Relaxed point defects in Ag4GaTa3O12 (R-3)

Each is one defect in a periodic cell, named by the atoms that it adds and removes. Nearby atoms may have rearranged, and its site needn't be the most stable one. Unless it was free, the lattice is the bulk crystal's, which may come from another functional.

One O vacancy (Ag16Ga4O47Ta12, net moment 6 μB), relaxed in r2SCAN:
79
Lattice="5.4641 9.4641 0 -10.9282 0 0 21.8564 12.6188 8.9677" pbc="T T T"
O -3.802 2.837 0.04
Ag -2.721 4.751 0.026
Ag 2.706 4.768 0.041
O -5.886 4.731 0.058
Ag 5.468 9.453 0.056
O -1.115 2.439 0.386
O 3.912 7.265 0.366
O -2.791 9.23 0.421
Ta -7.932 1.668 0.945
Ta -5.479 6.273 1.098
Ga -0.029 6.31 1.121
Ta 2.746 11.039 1.151
O -3.862 5.374 1.84
O 2.687 3.306 1.922
O 1.13 10.183 1.907
Ag 2.707 7.899 2.22
O 5.985 7.984 2.184
O 3.97 9.894 2.208
O -1.14 5.18 2.294
O 1.571 5.881 2.288
O -0.532 7.907 2.258
Ag 8.183 7.921 2.25
Ag 5.536 12.426 2.257
Ag 10.971 12.669 2.375
O 9.237 10.414 2.616
O 2.68 12.387 2.604
O 4.368 5.61 2.666
Ta -2.658 4.751 3.328
Ta 10.932 9.486 3.378
Ta 8.136 14.21 3.382
Ga 5.344 9.298 3.526
O 8.181 6.614 4.068
O 1.545 8.506 4.132
O 6.579 13.308 4.124
Ag -0.019 6.308 4.449
O 11.312 11.059 4.426
O 9.281 12.932 4.44
O 7.068 9.146 4.463
O 5.081 11.017 4.46
Ag 8.164 11.039 4.472
Ag 13.646 11.083 4.501
O 12.022 13.838 4.454
Ag 10.929 15.685 4.515
O 4.347 8.116 4.584
O 9.783 8.779 4.834
O 14.846 13.578 4.828
O 8.132 15.463 4.915
Ta 5.446 12.599 5.594
Ga 10.873 12.614 5.62
Ta 13.691 17.33 5.631
Ta 19.069 17.355 5.646
O 7.054 11.647 6.318
O 12.021 16.428 6.34
O 13.719 9.704 6.363
Ag 10.901 9.51 6.723
Ag 13.541 14.213 6.662
O 16.925 14.191 6.677
Ag 19.125 14.165 6.742
O 14.831 16.194 6.659
O 17.489 16.992 6.678
O 9.779 11.432 6.787
O 12.456 12.177 6.777
O 10.384 14.185 6.769
Ag 21.857 18.921 6.791
O 13.598 18.679 7.043
O 15.24 11.913 7.057
O 20.215 16.704 7.167
Ta 13.621 11.068 7.83
Ga 16.478 15.819 7.791
Ta 21.837 15.791 7.895
Ta 24.575 20.486 7.854
O 19.121 12.898 8.584
O 17.516 19.618 8.613
O 12.44 14.749 8.733
O 15.399 14.662 8.943
O 22.252 17.344 8.919
O 20.222 19.277 8.921
O 23.015 20.014 8.927
Ag 21.901 21.994 8.957
